Relaxed structures from a DFT study of the reaction O-H* + Hf(NEtMe)4 → O-Hf(NEtMe)3* + HNEtMe (first ligand exchange) on hydroxylated monoclinic ZrO2(-111), with 4.5 bridging OH per nm²

They can include metastable forms and reference structures, such as a clean host or a free molecule. Learned potentials proposed many of the starting structures, and made any amorphous part.

A slab (H12O78Zr36), relaxed in r2SCAN+rVV10 with the first 45 atoms held:
126
Lattice="11.9703 0 0 -4.9808 11.1149 0 0 0 30" pbc="T T F"
H 0.136 2.003 6.001
H 6.455 5.707 6.001
H 0.808 9.414 6
H 7.439 2.711 6.131
H 1.79 6.416 6.131
H -3.862 10.115 6.135
O -0.314 2.757 6.399
O 6.005 6.461 6.4
O 0.357 10.167 6.4
O 7.946 3.331 6.665
O 2.297 7.037 6.664
O -3.355 10.739 6.665
O 10.665 0.424 7.316
O 5.014 4.129 7.315
O -0.636 7.834 7.316
O 4.149 0.677 7.63
O 8.146 0.699 7.563
Zr 9.684 2.355 7.648
O -1.501 4.382 7.631
O 2.496 4.404 7.561
Zr 4.033 6.059 7.648
O -3.155 8.109 7.562
O 4.819 8.087 7.63
Zr -1.617 9.764 7.648
Zr 3.741 2.632 8.046
Zr -1.91 6.337 8.046
Zr 4.411 10.042 8.046
Zr 6.226 0.108 8.101
Zr 0.575 3.813 8.1
Zr 6.894 7.518 8.101
O 1.751 2.014 8.175
O 8.07 5.719 8.178
O 2.42 9.424 8.178
Zr 0.501 0.4 8.405
Zr 6.821 4.106 8.405
Zr 1.17 7.811 8.405
O 5.89 2.14 8.743
O 0.24 5.845 8.743
O 6.559 9.55 8.743
O -0.659 2.231 9.026
O 5.661 5.936 9.027
O 0.01 9.641 9.027
O 8.57 3.07 9.241
O 2.919 6.775 9.241
O -2.731 10.48 9.241
O 3.797 3.013 9.988
O -1.853 6.719 9.988
O 4.467 10.423 9.988
O 6.686 0.196 10.318
O 1.035 3.901 10.317
O 7.355 7.606 10.318
O 0.242 0.315 10.546
O 6.562 4.02 10.546
O 0.911 7.725 10.546
Zr 5.562 2.031 10.844
Zr -0.088 5.736 10.844
Zr 6.231 9.441 10.844
O 4.246 0.464 11.011
O -1.404 4.169 11.01
O 4.916 7.874 11.011
Zr -0.283 2.341 11.171
Zr 6.037 6.045 11.171
Zr 0.386 9.751 11.171
Zr 8.62 3.557 11.262
Zr 2.969 7.262 11.263
Zr -2.681 10.967 11.262
O 9.742 1.726 11.42
O 4.092 5.431 11.421
O -1.558 9.136 11.42
Zr 8.424 0.159 11.586
Zr 2.774 3.865 11.585
Zr -2.876 7.569 11.585
O 1.777 1.875 11.884
O 8.096 5.581 11.885
O 2.446 9.286 11.885
O 7.302 1.995 12.112
O 1.652 5.7 12.112
O -3.998 9.405 12.112
O 4.539 2.881 12.44
O -1.111 6.585 12.44
O 5.209 10.29 12.441
O -0.226 2.837 13.197
O 6.094 6.542 13.197
O 0.444 10.246 13.197
O 8.998 3.661 13.395
O 3.347 7.367 13.395
O -2.303 11.072 13.395
O 8.096 0.049 13.69
O 2.446 3.754 13.69
O -3.204 7.46 13.69
Zr 1.529 1.781 14.024
Zr 7.848 5.486 14.024
Zr 2.198 9.19 14.024
O 0.27 0.178 14.253
Zr 7.767 2.086 14.327
O 6.59 3.883 14.253
Zr 2.115 5.791 14.327
O 0.939 7.588 14.252
Zr -3.534 9.496 14.328
Zr 4.602 3.262 14.378
Zr -1.049 6.967 14.378
Zr 5.272 10.671 14.379
O 9.84 1.516 14.797
Zr -1.349 3.541 14.788
O 4.19 5.221 14.797
Zr 4.971 7.246 14.788
O -1.461 8.926 14.797
Zr -0.679 10.952 14.788
O 5.845 1.494 14.869
O 0.194 5.199 14.869
O 6.515 8.904 14.869
O 3.326 1.764 15.116
O -2.325 5.469 15.116
O 3.996 9.173 15.117
O 0.394 2.563 15.763
O 6.714 6.268 15.764
O 1.064 9.972 15.764
O 8.652 3.14 16.03
O 2.999 6.846 16.03
O -2.649 10.551 16.03
H 0.903 3.187 16.292
H 7.223 6.892 16.292
H 1.573 10.596 16.292
H 1.88 0.188 16.429
H 8.2 3.892 16.429
H 2.546 7.596 16.43

A slab (C12H44HfN4O78Zr36), relaxed in r2SCAN+rVV10 with the first 45 atoms held:
175
Lattice="11.9703 0 0 -4.9808 11.1149 0 0 0 30" pbc="T T F"
H 0.136 2.003 6.001
H 6.455 5.707 6.001
H 0.808 9.414 6
H 7.439 2.711 6.131
H 1.79 6.416 6.131
H -3.862 10.115 6.135
O -0.314 2.757 6.399
O 6.005 6.461 6.4
O 0.357 10.167 6.4
O 7.946 3.331 6.665
O 2.297 7.037 6.664
O -3.355 10.739 6.665
O 10.665 0.424 7.316
O 5.014 4.129 7.315
O -0.636 7.834 7.316
O 4.149 0.677 7.63
O 8.146 0.699 7.563
Zr 9.684 2.355 7.648
O -1.501 4.382 7.631
O 2.496 4.404 7.561
Zr 4.033 6.059 7.648
O -3.155 8.109 7.562
O 4.819 8.087 7.63
Zr -1.617 9.764 7.648
Zr 3.741 2.632 8.046
Zr -1.91 6.337 8.046
Zr 4.411 10.042 8.046
Zr 6.226 0.108 8.101
Zr 0.575 3.813 8.1
Zr 6.894 7.518 8.101
O 1.751 2.014 8.175
O 8.07 5.719 8.178
O 2.42 9.424 8.178
Zr 0.501 0.4 8.405
Zr 6.821 4.106 8.405
Zr 1.17 7.811 8.405
O 5.89 2.14 8.743
O 0.24 5.845 8.743
O 6.559 9.55 8.743
O -0.659 2.231 9.026
O 5.661 5.936 9.027
O 0.01 9.641 9.027
O 8.57 3.07 9.241
O 2.919 6.775 9.241
O -2.731 10.48 9.241
O 3.794 3.003 9.989
O -1.85 6.724 9.989
O 4.471 10.432 9.981
O 6.679 0.201 10.318
O 1.036 3.896 10.32
O 7.355 7.602 10.311
O 0.246 0.316 10.546
O 6.564 4.022 10.543
O 0.907 7.724 10.548
Zr 5.561 2.032 10.843
Zr 6.23 9.44 10.842
Zr -0.091 5.741 10.856
O 4.247 0.463 11.042
O -1.405 4.174 11.004
O 4.917 7.872 11.009
Zr -0.28 2.338 11.166
Zr 6.037 6.046 11.165
Zr 0.39 9.755 11.189
Zr 8.622 3.564 11.253
Zr 2.968 7.256 11.251
Zr -2.677 10.957 11.279
O 9.744 1.733 11.415
O 4.089 5.427 11.405
O -1.556 9.136 11.438
Zr 8.43 0.165 11.573
Zr 2.774 3.863 11.585
Zr -2.871 7.565 11.578
O 2.46 9.286 11.85
O 1.788 1.858 11.893
O 8.1 5.589 11.882
O 7.306 2.001 12.106
O 1.652 5.694 12.109
O -4.002 9.399 12.096
O 4.548 2.901 12.434
O 5.201 10.294 12.428
O -1.109 6.597 12.46
O -0.218 2.854 13.18
O 6.093 6.522 13.19
O 0.453 10.218 13.222
O 8.99 3.672 13.383
O 3.344 7.348 13.381
O -2.323 11.04 13.48
O 8.099 0.046 13.677
O 2.441 3.748 13.689
O -3.179 7.479 13.692
Zr 1.525 1.766 14.018
Zr 7.839 5.485 14.019
Zr 2.217 9.168 13.983
O 0.234 0.188 14.239
O 0.919 7.579 14.226
Zr 7.784 2.092 14.302
O 6.592 3.883 14.268
Zr 2.1 5.784 14.321
Zr -3.561 9.474 14.311
Zr 4.596 3.259 14.372
Zr -1.065 7.017 14.415
Zr 5.245 10.669 14.373
O 5.85 1.493 14.829
O 9.835 1.538 14.752
Zr -1.346 3.561 14.761
O 4.181 5.211 14.803
Zr 4.966 7.244 14.776
O 6.469 8.875 14.777
O 0.18 5.204 14.87
Zr -0.59 10.984 14.899
O -1.521 9.001 14.976
O 3.322 1.743 15.086
O -2.328 5.479 15.09
O 3.986 9.157 15.106
O 1.182 9.898 15.7
O 0.388 2.573 15.758
O 6.719 6.276 15.753
O 8.667 3.142 16.025
O 2.969 6.843 16.02
H 0.895 3.226 16.255
H 7.238 6.88 16.297
O -3.28 10.386 16.256
H 1.706 10.398 16.33
H 8.204 3.884 16.431
H 2.516 7.608 16.393
H -4.022 10.992 16.367
H -0.801 6.591 16.808
H 5.917 10.103 16.875
H 6.831 1.032 16.964
H 10.002 0.543 17.113
H -0.257 8.266 17.117
N 4.196 0.044 17.409
H 2.57 1.417 17.427
H 4.133 2.194 17.468
H 9.029 5.893 17.5
C -0.799 7.416 17.548
H 0.375 0.968 17.602
C 5.595 10.862 17.601
C 3.58 1.319 17.83
C 6.535 0.916 18.009
N -2.142 7.766 17.96
H 0.842 9.99 18.061
Hf -2.413 9.79 18.196
C 0.448 10.997 18.223
C 11.806 0.327 18.307
H 6.226 1.908 18.344
H 7.177 7.58 18.272
H 4.93 10.347 18.298
C -2.869 6.574 18.363
H -0.192 7.01 18.376
H 7.416 0.638 18.592
H 3.539 1.393 18.926
C 7.718 6.873 18.911
N -4.263 10.443 18.889
H 7.126 5.96 18.984
H 11.462 1.018 19.093
H -2.293 6.023 19.126
H 0.172 11.036 19.281
H 7.775 7.324 19.901
H -0.251 8.422 19.887
H 6.239 9.358 19.996
N -1.7 9.916 20.14
C 7.145 9.964 20.142
H 2.242 0.54 20.683
C -0.738 8.974 20.696
H -4.1 9.35 20.675
H 6.87 10.803 20.799
C -1.972 10.986 21.078
H -2.107 7.367 21.152
H 0.071 9.523 21.207
H 3.91 0.473 21.285
C -1.353 7.968 21.665
H -2.332 10.615 22.049
H -0.592 7.295 22.066
H -1.834 8.466 22.509

A slab (C12H44HfN4O78Zr36), relaxed in r2SCAN+rVV10 with the first 45 atoms held:
175
Lattice="11.9703 0 0 -4.9808 11.1149 0 0 0 30" pbc="T T F"
H 0.136 2.003 6.001
H 6.455 5.707 6.001
H 0.808 9.414 6
H 7.439 2.711 6.131
H 1.79 6.416 6.131
H -3.862 10.115 6.135
O -0.314 2.757 6.399
O 6.005 6.461 6.4
O 0.357 10.167 6.4
O 7.946 3.331 6.665
O 2.297 7.037 6.664
O -3.355 10.739 6.665
O 10.665 0.424 7.316
O 5.014 4.129 7.315
O -0.636 7.834 7.316
O 4.149 0.677 7.63
O 8.146 0.699 7.563
Zr 9.684 2.355 7.648
O -1.501 4.382 7.631
O 2.496 4.404 7.561
Zr 4.033 6.059 7.648
O -3.155 8.109 7.562
O 4.819 8.087 7.63
Zr -1.617 9.764 7.648
Zr 3.741 2.632 8.046
Zr -1.91 6.337 8.046
Zr 4.411 10.042 8.046
Zr 6.226 0.108 8.101
Zr 0.575 3.813 8.1
Zr 6.894 7.518 8.101
O 1.751 2.014 8.175
O 8.07 5.719 8.178
O 2.42 9.424 8.178
Zr 0.501 0.4 8.405
Zr 6.821 4.106 8.405
Zr 1.17 7.811 8.405
O 5.89 2.14 8.743
O 0.24 5.845 8.743
O 6.559 9.55 8.743
O -0.659 2.231 9.026
O 5.661 5.936 9.027
O 0.01 9.641 9.027
O 8.57 3.07 9.241
O 2.919 6.775 9.241
O -2.731 10.48 9.241
O 3.794 3.003 9.989
O -1.849 6.724 9.989
O 4.471 10.431 9.982
O 6.679 0.201 10.319
O 1.036 3.896 10.32
O 7.355 7.602 10.311
O 0.246 0.316 10.546
O 6.564 4.022 10.543
O 0.907 7.723 10.548
Zr 5.561 2.032 10.843
Zr 6.229 9.44 10.841
Zr -0.091 5.741 10.856
O 4.247 0.463 11.041
O -1.405 4.174 11.004
O 4.917 7.872 11.011
Zr -0.28 2.338 11.166
Zr 6.037 6.045 11.165
Zr 0.39 9.754 11.19
Zr 8.622 3.564 11.254
Zr 2.968 7.256 11.252
Zr -2.677 10.957 11.278
O 9.744 1.734 11.415
O 4.089 5.426 11.405
O -1.556 9.136 11.439
Zr 8.43 0.165 11.574
Zr 2.774 3.863 11.586
Zr -2.871 7.564 11.577
O 1.788 1.859 11.893
O 8.099 5.589 11.882
O 2.46 9.285 11.851
O 7.306 2.001 12.107
O 1.652 5.694 12.11
O -4.002 9.399 12.095
O 4.548 2.9 12.435
O 5.202 10.295 12.428
O -1.109 6.597 12.46
O -0.219 2.853 13.18
O 6.093 6.52 13.192
O 0.453 10.22 13.221
O 8.989 3.672 13.384
O 3.345 7.348 13.382
O -2.325 11.043 13.479
O 8.099 0.046 13.676
O 2.442 3.748 13.69
O -3.18 7.477 13.691
Zr 1.523 1.766 14.019
Zr 7.839 5.485 14.02
Zr 2.216 9.169 13.984
O 0.234 0.187 14.244
O 0.919 7.579 14.227
Zr 7.783 2.091 14.302
O 6.591 3.883 14.27
Zr 2.1 5.784 14.321
Zr -3.561 9.472 14.306
Zr 4.595 3.259 14.373
Zr -1.066 7.015 14.414
Zr 5.244 10.669 14.373
O 9.834 1.538 14.749
O 5.849 1.493 14.833
Zr -1.346 3.561 14.761
O 4.181 5.211 14.804
Zr 4.967 7.244 14.777
O 6.467 8.874 14.771
O 0.18 5.201 14.865
Zr -0.593 10.982 14.898
O -1.52 9.003 14.962
O 3.321 1.742 15.089
O -2.327 5.479 15.091
O 3.985 9.157 15.107
O 1.18 9.902 15.701
O 0.386 2.573 15.76
O 6.723 6.28 15.758
O 8.666 3.141 16.026
O 2.969 6.842 16.021
H 0.893 3.226 16.255
H 7.249 6.886 16.294
O -3.278 10.365 16.255
H 1.703 10.401 16.334
H 8.202 3.882 16.432
H 2.517 7.608 16.394
H -4.023 10.966 16.372
H -0.745 6.582 16.774
H 5.909 10.112 16.855
H 6.768 1.051 16.984
H -0.254 8.289 17.018
H 10.022 0.569 17.095
N 4.173 0.023 17.418
H 2.556 1.406 17.413
H 4.123 2.172 17.49
C -0.75 7.431 17.487
H 0.395 0.95 17.609
H 9.139 5.823 17.558
C 5.595 10.874 17.583
C 3.556 1.3 17.836
N -2.094 7.74 17.933
C 6.504 0.898 18.032
H 0.817 9.967 18.066
Hf -2.42 9.753 18.198
C 0.421 10.972 18.237
C 11.812 0.308 18.302
H -0.101 7.069 18.302
H 4.914 10.367 18.27
H 6.204 1.876 18.413
C -2.75 6.529 18.4
H 7.245 7.433 18.371
H 7.4 0.6 18.581
H 3.494 1.369 18.931
N -4.278 10.4 18.874
C 7.855 6.783 19.007
H 11.476 0.993 19.097
H 7.316 5.845 19.146
H -2.113 6.028 19.15
H 0.143 11.002 19.295
H 6.182 9.328 19.936
H 7.944 7.271 19.977
H -0.459 8.17 19.955
C 7.102 9.903 20.107
N -1.726 9.835 20.162
H 7.805 9.256 20.626
H 2.228 0.452 20.661
C -0.738 8.916 20.697
H 6.847 10.732 20.786
H 0.186 9.437 21.003
H 3.928 0.47 21.131
C -1.954 10.944 21.077
H -1.1 8.372 21.579
H -3.168 9.87 22.533
C -2.321 10.557 22.511
H -1.488 10.086 23.032
H 2.385 0.337 23.073

A slab (C12H44HfN4O78Zr36), relaxed in r2SCAN+rVV10 with the first 45 atoms held:
175
Lattice="11.9703 0 0 -4.9808 11.1149 0 0 0 30" pbc="T T F"
H 0.136 2.003 6.001
H 6.455 5.707 6.001
H 0.808 9.414 6
H 7.439 2.711 6.131
H 1.79 6.416 6.131
H -3.862 10.115 6.135
O -0.314 2.757 6.399
O 6.005 6.461 6.4
O 0.357 10.167 6.4
O 7.946 3.331 6.665
O 2.297 7.037 6.664
O -3.355 10.739 6.665
O 10.665 0.424 7.316
O 5.014 4.129 7.315
O -0.636 7.834 7.316
O 4.149 0.677 7.63
O 8.146 0.699 7.563
Zr 9.684 2.355 7.648
O -1.501 4.382 7.631
O 2.496 4.404 7.561
Zr 4.033 6.059 7.648
O -3.155 8.109 7.562
O 4.819 8.087 7.63
Zr -1.617 9.764 7.648
Zr 3.741 2.632 8.046
Zr -1.91 6.337 8.046
Zr 4.411 10.042 8.046
Zr 6.226 0.108 8.101
Zr 0.575 3.813 8.1
Zr 6.894 7.518 8.101
O 1.751 2.014 8.175
O 8.07 5.719 8.178
O 2.42 9.424 8.178
Zr 0.501 0.4 8.405
Zr 6.821 4.106 8.405
Zr 1.17 7.811 8.405
O 5.89 2.14 8.743
O 0.24 5.845 8.743
O 6.559 9.55 8.743
O -0.659 2.231 9.026
O 5.661 5.936 9.027
O 0.01 9.641 9.027
O 8.57 3.07 9.241
O 2.919 6.775 9.241
O -2.731 10.48 9.241
O 3.789 2.993 9.993
O -1.846 6.719 9.99
O 4.465 10.424 9.98
O 6.675 0.2 10.317
O 1.038 3.893 10.328
O 7.353 7.593 10.307
O 0.248 0.319 10.543
O 6.562 4.019 10.543
O 0.909 7.723 10.548
Zr 5.56 2.032 10.844
Zr 6.227 9.438 10.836
Zr -0.088 5.74 10.861
O -1.399 4.174 11.022
O 4.919 7.874 11.028
O 4.246 0.461 11.055
Zr -0.279 2.336 11.172
Zr 6.038 6.039 11.168
Zr 0.393 9.75 11.185
Zr 8.622 3.562 11.255
Zr 2.969 7.256 11.253
Zr -2.679 10.955 11.277
O 9.739 1.738 11.402
O 4.082 5.425 11.398
O -1.556 9.137 11.441
Zr 8.427 0.17 11.571
Zr 2.774 3.858 11.595
Zr -2.869 7.558 11.569
O 1.78 1.848 11.914
O 8.106 5.582 11.881
O 2.462 9.286 11.857
O 7.304 2.003 12.107
O 1.653 5.696 12.117
O -4.005 9.395 12.074
O 4.552 2.906 12.437
O 5.224 10.345 12.413
O -1.099 6.606 12.464
O -0.237 2.8 13.202
O 6.082 6.468 13.188
O 0.459 10.214 13.216
O 8.988 3.662 13.392
O 3.343 7.359 13.388
O -2.351 11.03 13.503
O 8.101 0.047 13.667
O 2.434 3.74 13.696
O -3.183 7.461 13.678
Zr 1.501 1.757 14.049
Zr 7.834 5.476 14.024
Zr 2.212 9.175 13.999
Zr 7.793 2.09 14.313
O 6.593 3.878 14.308
Zr 2.1 5.782 14.323
O 0.921 7.587 14.253
Zr -3.568 9.434 14.292
O 0.269 0.151 14.413
Zr 4.593 3.255 14.377
Zr -1.067 7.015 14.423
Zr 5.242 10.659 14.363
O 6.384 8.844 14.622
O 5.849 1.485 14.806
O 9.829 1.524 14.786
Zr -1.352 3.557 14.789
O 0.176 5.199 14.839
O 4.178 5.202 14.802
Zr 4.959 7.248 14.771
O -1.515 9.026 14.941
Zr -0.584 10.982 14.866
O 3.32 1.728 15.095
O -2.326 5.481 15.099
O 3.966 9.186 15.143
O 1.175 9.944 15.724
O 0.379 2.6 15.78
O 6.743 6.334 15.752
O 8.676 3.153 16.037
O 2.98 6.839 16.022
H 7.306 6.977 16.206
H 0.885 3.23 16.303
H 1.701 10.45 16.349
H 8.222 3.903 16.439
H 2.532 7.602 16.406
O -3.646 9.359 16.386
H 7.398 9.402 16.645
H -0.397 6.577 16.773
H 6.336 1.251 17.007
H -0.176 8.333 17.029
H 0.119 0.091 17.269
H 2.06 1 17.277
N -1.11 10.995 17.385
H 3.477 1.995 17.508
C -0.491 7.4 17.511
C 3.03 1.034 17.78
H -2.132 5.427 17.801
H 5.729 10.312 17.925
C 6.03 1.11 18.043
N -1.828 7.477 18.054
H 0.662 10.101 18.088
Hf -2.481 9.418 18.244
C 6.655 10.863 18.204
C 0.113 11.034 18.239
H 10.617 1.643 18.31
H 7.6 6.449 18.315
H 0.272 7.146 18.271
H 5.562 2.044 18.365
C -2.235 6.195 18.587
H 6.923 0.974 18.658
H 2.862 1.05 18.868
N -4.392 9.974 18.903
C 11.218 1.007 18.964
C 8.311 6.196 19.105
H 0.132 1.571 19.274
H -0.194 11.028 19.29
H -1.549 5.89 19.398
H 8.043 5.211 19.491
H 10.627 0.783 19.852
H 8.189 6.917 19.915
H 6.073 8.868 19.909
H -0.308 8.187 20.012
C 6.977 9.461 20.122
N -1.826 9.608 20.209
H 1.945 0.134 20.703
H 7.683 8.823 20.651
C -0.776 8.788 20.796
H 6.684 10.257 20.819
C -2.229 10.653 21.131
H 0.021 9.435 21.203
H 3.591 0.216 21.364
H -2.024 7.172 21.515
C -1.254 7.845 21.9
H -2.591 10.26 22.091
H -0.426 7.238 22.272
H -1.673 8.388 22.748

A slab (C12H44HfN4O78Zr36), relaxed in r2SCAN+rVV10 with the first 45 atoms held:
175
Lattice="11.9703 0 0 -4.9808 11.1149 0 0 0 30" pbc="T T F"
H 0.136 2.003 6.001
H 6.455 5.707 6.001
H 0.808 9.414 6
H 7.439 2.71 6.131
H 1.79 6.416 6.131
H -3.862 10.115 6.135
O -0.314 2.757 6.399
O 6.005 6.461 6.4
O 0.357 10.167 6.4
O 7.946 3.331 6.665
O 2.297 7.037 6.664
O -3.355 10.739 6.665
O 10.665 0.424 7.316
O 5.014 4.129 7.315
O -0.636 7.834 7.316
O 4.15 0.677 7.63
O 8.146 0.699 7.563
Zr 9.684 2.355 7.648
O -1.501 4.382 7.631
O 2.496 4.404 7.561
Zr 4.033 6.059 7.648
O -3.154 8.109 7.562
O 4.819 8.087 7.63
Zr -1.617 9.764 7.648
Zr 3.741 2.632 8.046
Zr -1.91 6.337 8.046
Zr 4.411 10.042 8.046
Zr 6.226 0.108 8.101
Zr 0.575 3.813 8.1
Zr 6.894 7.518 8.101
O 1.75 2.014 8.175
O 8.07 5.719 8.178
O 2.42 9.424 8.178
Zr 0.501 0.4 8.405
Zr 6.821 4.106 8.405
Zr 1.17 7.811 8.405
O 5.89 2.14 8.743
O 0.24 5.845 8.743
O 6.559 9.55 8.743
O -0.659 2.231 9.026
O 5.661 5.936 9.027
O 0.01 9.641 9.027
O 8.57 3.07 9.241
O 2.919 6.775 9.241
O -2.731 10.48 9.24
O 3.801 3.023 9.98
O -1.855 6.713 9.987
O 4.471 10.426 9.991
O 6.686 0.19 10.312
O 1.028 3.905 10.316
O 7.355 7.605 10.321
O 0.238 0.314 10.548
O 6.564 4.02 10.548
O 0.914 7.728 10.544
Zr 5.56 2.029 10.839
Zr -0.089 5.738 10.842
Zr 6.229 9.446 10.857
O 4.246 0.462 11.003
O -1.405 4.168 11.035
O 4.914 7.878 11.007
Zr -0.282 2.346 11.187
Zr 6.038 6.045 11.166
Zr 0.387 9.751 11.165
Zr 8.623 3.546 11.277
Zr 2.971 7.264 11.259
Zr -2.682 10.964 11.252
O 9.743 1.724 11.431
O 4.095 5.435 11.418
O -1.56 9.136 11.408
Zr 8.431 0.153 11.58
Zr 2.775 3.87 11.571
Zr -2.875 7.574 11.585
O 1.786 1.878 11.854
O 8.108 5.57 11.883
O 2.454 9.29 11.884
O 7.297 1.981 12.098
O 1.652 5.703 12.108
O -3.999 9.405 12.113
O 4.523 2.873 12.424
O -1.102 6.607 12.431
O 5.217 10.304 12.466
O -0.222 2.815 13.219
O 6.098 6.562 13.186
O 0.447 10.24 13.186
O 3.35 7.363 13.391
O -2.307 11.059 13.385
O 8.981 3.62 13.455
O 8.126 0.069 13.695
O 2.454 3.757 13.674
O -3.212 7.461 13.686
Zr 1.547 1.768 13.986
Zr 7.847 5.471 13.999
Zr 2.195 9.188 14.016
O 6.552 3.891 14.18
O 0.945 7.589 14.245
O 0.253 0.176 14.252
Zr 7.738 2.071 14.302
Zr 2.128 5.791 14.326
Zr -3.549 9.492 14.328
Zr 4.582 3.263 14.362
Zr -1.045 6.968 14.368
Zr 5.258 10.712 14.419
O 5.814 1.48 14.806
O 4.186 5.228 14.797
Zr 4.975 7.253 14.774
O -1.465 8.919 14.797
Zr -0.683 10.95 14.778
Zr -1.28 3.563 14.898
O 0.21 5.212 14.886
O 6.5 8.912 14.888
O 9.779 1.584 14.988
O -2.317 5.443 15.03
O 3.326 1.755 15.11
O 3.992 9.177 15.092
O 0.513 2.537 15.678
O 1.073 9.98 15.741
O 6.717 6.237 15.759
O 3.004 6.856 16.031
O -2.656 10.55 16.024
O 8.109 3.118 16.186
H 1.01 3.067 16.307
H 7.428 3.793 16.31
H 7.218 6.854 16.303
H 1.6 10.594 16.266
H 1.884 0.202 16.408
H 2.543 7.604 16.427
H 5.053 10.223 16.965
H 5.888 2.433 17.063
H 10.729 0.737 17.199
H 8.958 5.264 17.247
H -1.395 5.957 17.311
N -1.451 3.818 17.445
H 5.502 4.138 17.392
H 0.591 4.378 17.554
C -2.033 5.152 17.707
C 5.122 11.079 17.66
H 0.544 1.779 17.836
H 2.9 9.716 17.757
C 5.757 3.169 17.86
H 6.024 0.333 18.019
N 8.784 0.476 17.991
Hf 8.805 2.513 18.202
C -0.151 3.833 18.166
H 4.871 2.857 18.434
C 2.954 10.528 18.501
H 5.664 10.695 18.539
C 0.415 2.5 18.64
N 6.927 3.225 18.726
H -2.125 5.343 18.783
C 1.556 10.989 18.868
H 1.393 2.673 19.096
H -0.26 4.458 19.061
H 5.61 5.66 19.111
H 0.956 10.141 19.202
H -0.237 2.059 19.394
H 7.331 5.878 19.448
H 3.424 10.071 19.391
H 6.563 0.625 19.659
C 6.409 5.419 19.816
C 6.593 3.909 19.97
N 9.503 2.552 20.16
H 9.743 0.476 20.271
H 5.664 3.48 20.381
H 9.59 4.64 20.483
H 7.375 3.71 20.7
H 6.159 5.88 20.774
C 9.708 1.335 20.943
C 9.863 3.702 20.967
H -1.024 3.731 21.173
H 10.694 1.38 21.438
H 7.655 0.983 21.533
H 9.359 3.702 21.943
C 8.637 1.075 22.001
H 8.849 0.149 22.539
H 8.583 1.878 22.737
